Relaxed surfaces of FeTi2Cd2 (I4/mmm)

Miller indices refer to the conventional cell with roughly a = 3.0 Å, c = 18.6 Å. A slab's termination, or an adsorbate's site, needn't be the most stable one. Unless it was free, the lattice is the bulk crystal's, which may come from another functional.

A (001) slab (4 Cd, 2 Fe and 4 Ti atoms), relaxed in r2SCAN:
10
Lattice="3.0999 0 0 0 3.0999 0 0 0 30.4969" pbc="T T F"
Cd 0 0 7.371
Ti 1.55 1.55 9.354
Fe 0 0 10.762
Ti 1.55 1.55 12.173
Cd 0 0 14.214
Cd 1.55 1.55 16.282
Ti 0 0 18.323
Fe 1.55 1.55 19.736
Ti 0 0 21.143
Cd 1.55 1.55 23.125

A (107) slab (24 Cd, 12 Fe and 24 Ti atoms), relaxed in r2SCAN with the first 20 atoms held:
60
Lattice="3.0999 0 0 0 28.1028 0 0 0 25.9123" pbc="T T F"
Cd 0 11.56 11.29
Cd 1.55 25.611 11.29
Ti 0 -0.001 11.877
Ti 1.55 14.051 11.877
Fe 1.55 2.084 11.971
Fe 0 16.135 11.971
Ti 0 4.169 12.065
Ti 1.55 18.22 12.065
Cd 1.55 6.66 12.653
Cd 0 20.711 12.653
Cd 0 9.166 13.26
Cd 1.55 23.218 13.26
Ti 1.55 11.657 13.847
Ti 0 25.709 13.847
Fe 0 13.742 13.941
Fe 1.55 27.793 13.941
Ti 0 1.775 14.035
Ti 1.55 15.826 14.035
Cd 1.55 4.266 14.623
Cd 0 18.317 14.623
Cd 1.55 2.398 7.425
Cd 0 16.449 7.425
Ti 0 4.907 7.926
Ti 1.55 18.958 7.926
Ti 0 8.736 8.039
Ti 1.55 22.787 8.039
Fe 1.55 6.896 8.394
Fe 0 20.947 8.394
Cd 1.55 11.344 8.507
Cd 0 25.395 8.507
Cd 0 13.886 9.188
Cd 1.55 27.938 9.188
Ti 0 2.321 9.9
Ti 1.55 16.372 9.9
Fe 1.55 4.433 9.961
Fe 0 18.484 9.961
Ti 0 6.53 10.222
Ti 1.55 20.581 10.222
Cd 1.55 9.058 10.58
Cd 0 23.109 10.58
Cd 0 6.768 15.333
Cd 1.55 20.82 15.333
Ti 1.55 9.296 15.69
Ti 0 23.347 15.69
Fe 0 11.393 15.951
Ti 1.55 13.505 16.012
Fe 1.55 25.445 15.951
Ti 0 27.557 16.012
Cd 1.55 1.94 16.724
Cd 0 15.991 16.724
Cd 0 4.482 17.405
Cd 1.55 18.533 17.405
Fe 0 8.93 17.518
Fe 1.55 22.981 17.518
Ti 1.55 7.09 17.873
Ti 0 21.142 17.873
Ti 1.55 10.919 17.986
Ti 0 24.971 17.986
Cd 0 13.428 18.488
Cd 1.55 27.48 18.488
